Relaxed crystal structures

HfSiO4 (I41/a), relaxed in PBE:
{"group": "I4_1/a", "origin": 2, "cell": {"a": 4.756, "c": 10.568}, "sites": [["Hf", "4a", 0, 0.25, 0.125], ["Si", "4b", 0, 0.25, 0.625], ["O", "16f", 0.159, -0.0104, 0.7023]]}
